Relaxed point defects in Ag2TeSe3 (Cc)

Each is one defect in a periodic cell, named by the atoms that it adds and removes. Nearby atoms may have rearranged, and its site needn't be the most stable one. Unless it was free, the lattice is the bulk crystal's, which may come from another functional.

One Ag vacancy (Ag15Se24Te8), relaxed in r2SCAN+rVV10:
47
Lattice="-6.2331 -6.0094 6.1971 -6.2331 6.0094 6.1971 -1.338 24.0375 -13.253" pbc="T T T"
Se -4.981 23.165 -8.926
Se -1.514 17.158 -8.724
Ag -3.967 21.024 -7.199
Te -3.937 17.108 -7.067
Se -6.351 21.121 -5.921
Se -6.331 16.889 -5.751
Se -2.829 15.146 -5.685
Ag -8.74 16.962 -4.152
Ag -8.838 21.093 -4.206
Te -8.831 25.004 -4.112
Ag -5.296 10.949 -3.96
Ag -5.396 15.077 -3.962
Te -5.406 19.03 -3.855
Se -11.255 25.135 -2.893
Se -11.257 20.956 -2.753
Se -7.825 19.119 -2.72
Se -4.36 13.143 -2.47
Se -7.887 14.979 -2.514
Se -4.506 8.98 -2.3
Ag -10.098 19.031 -0.877
Ag -6.731 8.989 -0.787
Ag -6.659 13.064 -0.696
Te -6.778 17.066 -0.628
Ag -3.252 7.073 -0.508
Se -12.554 18.938 0.539
Se -5.606 3.133 0.723
Se -9.118 12.899 0.676
Se -9.126 16.955 0.652
Se -5.672 10.96 0.904
Se -5.662 6.908 0.984
Se -2.227 0.911 1.167
Te -8.166 6.94 2.531
Ag -8.088 11.04 2.493
Ag -4.634 4.915 2.726
Te -4.736 0.979 2.756
Se -10.55 11.18 3.885
Se -7.093 1.133 4.051
Se -7.222 9.032 4.067
Se -7.072 5.199 4.19
Ag -9.503 8.982 5.601
Te -9.525 5.089 5.74
Ag -6.055 2.991 5.84
Ag -6.008 -4.975 5.915
Te -6.096 -0.911 5.888
Se -8.484 3.132 7.177
Se -8.45 -1.073 7.268
Ag -10.965 3.045 8.858
